Relaxed structures: C2/m CuAl(11-2) on F-43m CdSe(110)

1 cell of CuAl(11-2) on 2 of CdSe(110), with [1-10] along [001]; the film is strained by +1.2% and −3.0% in the plane and +0.9% along its normal. The learned potential PET-MAD placed the film on the substrate, for up to three pairs of terminations. DFT then relaxed up to 6 Å on each side of the interface, with the rest of the substrate held and the rest of the film rigid, and the same atoms of each slab alone.

The interface (25 Al, 22 Cd, 25 Cu and 22 Se atoms), relaxed in r2SCAN+rVV10:
94
Lattice="0 6.1109 0 -8.6421 0 0 0 0 50.4" pbc="T T F"
Se -6.476 1.693 7.532
Se -2.155 1.693 7.532
Cd -8.637 0.479 8.264
Cd -4.316 0.479 8.264
Cd -6.477 3.071 9.757
Cd -2.156 3.071 9.757
Se -8.639 4.598 9.927
Se -4.318 4.598 9.927
Se -6.477 1.574 11.994
Se -2.156 1.574 11.994
Cd -8.637 0.041 12.083
Cd -4.316 0.041 12.083
Cd -6.482 3.055 14.189
Cd -2.16 3.055 14.189
Se -4.321 4.583 14.189
Se 0 4.583 14.189
Cd -4.321 0 16.349
Cd 0 0 16.349
Se -6.482 1.528 16.349
Se -2.16 1.528 16.349
Cd -6.482 3.055 18.51
Cd -2.16 3.055 18.51
Se -4.321 4.583 18.51
Se 0 4.583 18.51
Cd -4.321 0 20.671
Cd 0 0 20.671
Se -6.482 1.528 20.671
Se -2.16 1.528 20.671
Cd -6.482 3.055 22.831
Cd -2.16 3.055 22.831
Se -4.321 4.583 22.831
Se 0 4.583 22.831
Cd -4.338 0.032 24.972
Se -6.495 1.529 24.961
Se -2.14 1.49 24.967
Cd -8.62 6.086 25.001
Cd -6.487 3.053 27.13
Cd -2.082 3.055 27.069
Se -4.275 4.507 27.055
Se -8.621 4.617 27.196
Se -6.425 1.145 28.966
Se -1.961 1.758 29.389
Cd -4.493 5.386 29.508
Cd -0.152 5.785 29.612
Cu -0.346 2.789 31.117
Al -6.38 2.111 31.159
Al -2.877 2.884 31.376
Cu -4.972 4.136 31.682
Al -7.433 4.521 31.723
Cu -1.28 4.95 31.971
Al -3.46 0.036 32.101
Al -8.491 0.862 32.52
Cu -5.998 0.1 32.625
Cu -4.55 2.048 32.989
Al -0.656 3.242 33.633
Cu -3.182 4.034 33.627
Al -5.662 4.022 34.067
Cu -7.878 5.276 34.182
Al -1.722 5.772 34.305
Cu -4.251 0.078 34.539
Al -6.414 1.371 34.647
Al -2.838 2.123 35.033
Cu -0.276 1.36 35.085
Cu -7.495 3.322 35.639
Al -3.545 4.543 36.213
Cu -6.092 5.308 36.15
Al -8.604 5.295 36.615
Cu -2.099 0.503 36.75
Al -4.643 0.915 36.908
Cu -7.19 1.328 37.067
Al -0.684 2.648 37.2
Cu -3.212 2.63 37.628
Al -5.771 3.388 37.597
Cu -1.803 4.612 38.151
Cu -0.382 0.491 38.68
Al -6.464 5.815 38.758
Al -2.899 0.458 39.165
Cu -5.058 1.778 39.271
Al -7.561 2.159 39.473
Cu -1.476 2.615 39.577
Al -3.62 3.934 39.726
Al -0.054 4.649 40.064
Cu -6.138 3.909 40.157
Cu -4.798 5.917 40.744
Al -0.792 0.984 41.225
Cu -3.334 1.766 41.206
Al -5.767 1.867 41.812
Cu -8.016 3.041 41.782
Cu -4.34 3.852 42.09
Al -1.836 3.299 42.171
Al -2.84 5.742 42.277
Al -6.54 5.044 42.381
Cu -0.408 5.137 42.546
Cu -7.681 0.961 42.931

The strained slab of C2/m CuAl(11-2) alone (25 Al and 25 Cu atoms), relaxed in r2SCAN+rVV10:
50
Lattice="0 6.1109 0 -8.6421 0 0 0 0 25.6" pbc="T T F"
Cu -0.231 2.858 6.963
Al -7.446 4.728 7.218
Al -6.518 2.216 7.277
Al -2.658 2.739 7.254
Cu -4.9 4.143 7.4
Al -3.429 0.065 7.746
Cu -1.337 4.89 7.661
Al -0.093 0.823 8.137
Cu -5.935 0.081 8.271
Cu -4.527 2.054 8.733
Cu -3.207 4.058 9.347
Al -0.578 3.291 9.408
Al -5.713 4.03 9.737
Cu -7.832 5.353 9.87
Al -1.73 5.758 10.027
Cu -4.26 0.077 10.241
Al -6.428 1.377 10.317
Al -2.825 2.127 10.715
Cu -0.288 1.356 10.793
Cu -7.495 3.333 11.347
Al -3.557 4.54 11.909
Cu -6.104 5.316 11.864
Al -8.614 5.299 12.309
Cu -2.108 0.507 12.443
Al -4.653 0.918 12.602
Cu -7.199 1.331 12.761
Al -0.694 2.651 12.894
Cu -3.222 2.633 13.322
Al -5.781 3.391 13.291
Cu -1.812 4.615 13.845
Cu -0.391 0.494 14.374
Al -6.473 5.819 14.452
Al -2.908 0.461 14.859
Cu -5.067 1.782 14.965
Al -7.571 2.162 15.167
Cu -1.485 2.618 15.271
Al -3.63 3.938 15.42
Al -0.064 4.653 15.758
Cu -6.147 3.913 15.851
Cu -4.807 5.921 16.438
Al -0.801 0.987 16.919
Cu -3.343 1.77 16.9
Al -5.777 1.87 17.506
Cu -8.026 3.045 17.476
Cu -4.349 3.855 17.784
Al -1.846 3.302 17.865
Al -2.85 5.745 17.971
Al -6.549 5.047 18.075
Cu -0.418 5.14 18.24
Cu -7.69 0.965 18.625

The interface (25 Al, 22 Cd, 25 Cu and 22 Se atoms), relaxed in r2SCAN+rVV10:
94
Lattice="0 6.1109 0 -8.6421 0 0 0 0 50.4" pbc="T T F"
Se -6.476 1.693 7.615
Se -2.155 1.693 7.615
Cd -8.637 0.479 8.348
Cd -4.316 0.479 8.348
Cd -6.477 3.071 9.84
Cd -2.156 3.071 9.84
Se -8.639 4.598 10.01
Se -4.318 4.598 10.01
Se -6.477 1.574 12.077
Se -2.156 1.574 12.077
Cd -8.637 0.041 12.166
Cd -4.316 0.041 12.166
Cd -6.482 3.055 14.272
Cd -2.16 3.055 14.272
Se -4.321 4.583 14.272
Se 0 4.583 14.272
Cd -4.321 0 16.433
Cd 0 0 16.433
Se -6.482 1.528 16.433
Se -2.16 1.528 16.433
Cd -6.482 3.055 18.593
Cd -2.16 3.055 18.593
Se -4.321 4.583 18.593
Se 0 4.583 18.593
Cd -4.321 0 20.754
Cd 0 0 20.754
Se -6.482 1.528 20.754
Se -2.16 1.528 20.754
Cd -6.482 3.055 22.914
Cd -2.16 3.055 22.914
Se -4.321 4.583 22.914
Se 0 4.583 22.914
Se -6.516 1.486 25.034
Se -2.16 1.519 25.042
Cd -4.328 0.016 25.068
Cd -0.03 6.073 25.106
Cd -2.164 3.141 27.138
Cd -6.51 2.999 27.168
Se -4.385 4.551 27.19
Se -8.616 4.591 27.315
Se -2.292 1.264 28.993
Se -6.434 1.522 29.355
Cd -4.384 5.741 29.56
Cd -0.106 5.901 29.639
Cu -1.474 1.839 31.08
Al -6.19 2.904 31.381
Cu -0.109 3.773 31.489
Al -2.623 3.887 31.63
Cu -4.786 4.935 31.965
Al -7.181 5.417 32.022
Al -3.336 0.842 32.322
Cu -1.039 5.875 32.318
Al -8.285 1.815 32.811
Cu -5.78 0.974 32.937
Cu -4.333 2.916 33.291
Cu -2.963 4.933 33.918
Al -0.417 4.202 34.028
Al -5.442 4.916 34.376
Cu -7.649 0.116 34.501
Al -1.537 0.593 34.623
Cu -4.037 0.975 34.842
Al -6.186 2.286 34.958
Al -2.637 3.026 35.33
Cu -0.063 2.269 35.385
Cu -7.274 4.241 35.956
Cu -5.873 0.106 36.493
Al -3.312 5.459 36.524
Al -8.402 0.089 36.919
Cu -1.896 1.408 37.054
Al -4.441 1.82 37.212
Cu -6.987 2.233 37.371
Al -0.482 3.553 37.504
Cu -2.997 3.531 37.931
Al -5.569 4.293 37.901
Cu -1.602 5.516 38.46
Cu -0.181 1.4 38.985
Al -6.272 0.616 39.073
Al -2.681 1.361 39.484
Cu -4.845 2.677 39.547
Al -7.367 3.081 39.762
Cu -1.27 3.496 39.91
Al -3.403 4.83 40.046
Al -8.522 5.547 40.35
Cu -5.915 4.804 40.435
Cu -4.593 0.711 41.06
Cu -3.16 2.676 41.507
Al -0.393 1.908 41.613
Al -5.643 2.717 42.036
Cu -7.772 3.967 42.112
Cu -4.208 4.746 42.387
Al -6.506 0.052 42.462
Al -2.592 0.532 42.517
Al -1.651 4.161 42.497
Cu -0.245 6.02 42.835

The strained slab of C2/m CuAl(11-2) alone (25 Al and 25 Cu atoms), relaxed in r2SCAN+rVV10:
50
Lattice="0 6.1109 0 -8.6421 0 0 0 0 25.6" pbc="T T F"
Cu -1.452 1.828 6.945
Cu -0.081 3.757 7.335
Al -2.597 3.866 7.449
Al -6.294 3.116 7.571
Al -7.276 5.593 7.648
Cu -4.799 5.026 7.791
Al -3.345 0.893 8.075
Cu -1.109 5.842 8.073
Al -8.339 1.762 8.632
Cu -5.79 1.004 8.668
Cu -4.333 2.965 9.124
Cu -2.989 4.95 9.726
Al -0.41 4.218 9.799
Al -5.505 4.938 10.157
Cu -7.636 0.141 10.317
Al -1.553 0.593 10.408
Cu -4.066 0.987 10.604
Al -6.218 2.301 10.734
Al -2.646 3.046 11.132
Cu -0.091 2.283 11.198
Cu -7.299 4.252 11.758
Cu -5.894 0.12 12.283
Al -3.333 5.473 12.313
Al -8.423 0.104 12.708
Cu -1.917 1.422 12.843
Al -4.462 1.834 13.002
Cu -7.009 2.247 13.16
Al -0.503 3.567 13.294
Cu -3.019 3.545 13.72
Al -5.59 4.307 13.69
Cu -1.623 5.53 14.25
Cu -0.202 1.414 14.774
Al -6.293 0.63 14.863
Al -2.703 1.375 15.274
Cu -4.867 2.691 15.336
Al -7.389 3.096 15.551
Cu -1.292 3.51 15.699
Al -3.424 4.844 15.835
Al -8.543 5.561 16.139
Cu -5.936 4.818 16.224
Cu -4.615 0.725 16.85
Cu -3.182 2.69 17.296
Al -0.414 1.922 17.402
Al -5.665 2.731 17.825
Cu -7.794 3.981 17.901
Cu -4.23 4.76 18.176
Al -6.528 0.066 18.251
Al -2.614 0.546 18.306
Al -1.672 4.175 18.286
Cu -0.266 6.034 18.624

The interface (25 Al, 22 Cd, 25 Cu and 22 Se atoms), relaxed in r2SCAN+rVV10:
94
Lattice="0 6.1109 0 -8.6421 0 0 0 0 50.4" pbc="T T F"
Se -6.476 1.693 7.65
Se -2.155 1.693 7.65
Cd -8.637 0.479 8.382
Cd -4.316 0.479 8.382
Cd -6.477 3.071 9.874
Cd -2.156 3.071 9.874
Se -8.639 4.598 10.044
Se -4.318 4.598 10.044
Se -6.477 1.574 12.111
Se -2.156 1.574 12.111
Cd -8.637 0.041 12.2
Cd -4.316 0.041 12.2
Cd -6.482 3.055 14.306
Cd -2.16 3.055 14.306
Se -4.321 4.583 14.306
Se 0 4.583 14.306
Cd -4.321 0 16.467
Cd 0 0 16.467
Se -6.482 1.528 16.467
Se -2.16 1.528 16.467
Cd -6.482 3.055 18.627
Cd -2.16 3.055 18.627
Se -4.321 4.583 18.627
Se 0 4.583 18.627
Cd -4.321 0 20.788
Cd 0 0 20.788
Se -6.482 1.528 20.788
Se -2.16 1.528 20.788
Cd -6.482 3.055 22.948
Cd -2.16 3.055 22.948
Se -4.321 4.583 22.948
Se 0 4.583 22.948
Cd -4.316 0.056 25.066
Se -6.49 1.536 25.11
Se -2.134 1.53 25.083
Cd -8.627 6.1 25.109
Cd -2.188 3.198 27.145
Se -4.376 4.656 27.234
Cd -6.413 2.989 27.302
Se -8.574 4.56 27.257
Se -2.313 1.433 29.119
Cd -8.518 6.077 29.389
Se -6.411 1.709 29.64
Cd -3.984 5.362 29.769
Cu -2.542 3.226 30.689
Cu -1.226 1.16 31.313
Al -7.021 3.271 31.555
Cu -8.478 5.218 31.834
Al -6.126 5.98 31.808
Cu -4.55 4.051 32.09
Al -2.297 5.252 32.15
Cu -0.835 3.168 32.63
Al -3.133 1.977 32.717
Al -8.148 1.121 33.126
Cu -5.65 1.978 33.157
Cu -4.221 6.073 33.605
Cu -2.859 4.08 34.262
Al -0.22 4.834 34.297
Al -5.347 4.08 34.548
Cu -7.478 2.773 34.823
Al -1.371 2.362 34.94
Cu -3.9 1.929 35.141
Al -6.05 0.64 35.218
Al -2.46 5.999 35.625
Cu -8.564 0.65 35.705
Cu -7.119 4.791 36.213
Cu -5.733 2.821 36.785
Al -3.171 3.579 36.816
Al -8.261 2.838 37.211
Cu -1.755 1.519 37.345
Al -4.3 1.107 37.504
Cu -6.847 0.694 37.663
Al -0.341 5.486 37.796
Al -5.397 4.723 38.173
Cu -2.852 5.503 38.219
Cu -1.454 3.518 38.723
Cu -0.024 1.519 39.283
Al -6.18 2.33 39.387
Cu -4.705 0.253 39.816
Al -2.529 1.552 39.769
Al -7.24 5.875 40.014
Cu -1.119 5.549 40.201
Al -3.219 4.2 40.345
Cu -5.693 4.259 40.76
Al -0.125 3.372 40.858
Cu -4.457 2.203 41.329
Cu -3.018 0.234 41.805
Al -0.211 0.969 41.981
Al -5.515 0.181 42.321
Cu -7.642 4.964 42.331
Al -6.619 2.675 42.41
Al -2.359 2.418 42.616
Cu -3.998 4.284 42.703
Al -1.453 4.827 42.813

The strained slab of C2/m CuAl(11-2) alone (25 Al and 25 Cu atoms), relaxed in r2SCAN+rVV10:
50
Lattice="0 6.1109 0 -8.6421 0 0 0 0 25.6" pbc="T T F"
Cu -2.613 3.299 6.764
Cu -1.256 1.238 7.3
Cu -8.574 5.348 7.781
Al -2.458 5.378 7.939
Al -6.101 5.953 7.979
Al -7.098 3.499 8.112
Cu -4.583 4.019 8.148
Al -3.185 1.951 8.632
Cu -0.924 3.253 8.558
Al -8.174 1.197 9.082
Cu -5.641 1.941 9.132
Cu -4.209 6.07 9.632
Cu -2.823 4.104 10.174
Al -0.239 4.866 10.251
Al -5.346 4.094 10.569
Cu -7.479 2.81 10.783
Al -1.38 2.368 10.88
Cu -3.908 1.955 11.096
Al -6.065 0.642 11.199
Al -2.477 6.003 11.605
Cu -8.568 0.669 11.675
Cu -7.135 4.804 12.212
Cu -5.733 2.83 12.753
Al -3.172 3.588 12.784
Al -8.262 2.847 13.179
Cu -1.756 1.528 13.314
Al -4.301 1.116 13.472
Cu -6.847 0.703 13.631
Al -0.342 5.494 13.764
Al -5.398 4.732 14.141
Cu -2.852 5.511 14.188
Cu -1.455 3.527 14.692
Cu -0.025 1.528 15.251
Al -6.18 2.339 15.355
Al -2.53 1.561 15.737
Cu -4.705 0.262 15.784
Al -7.241 5.884 15.982
Cu -1.119 5.558 16.169
Al -3.22 4.209 16.313
Cu -5.694 4.268 16.728
Al -0.126 3.38 16.826
Cu -4.458 2.212 17.297
Cu -3.019 0.243 17.774
Al -0.211 0.978 17.949
Al -5.516 0.19 18.289
Cu -7.643 4.973 18.299
Al -6.62 2.684 18.378
Al -2.359 2.426 18.584
Cu -3.999 4.292 18.671
Al -1.454 4.836 18.782
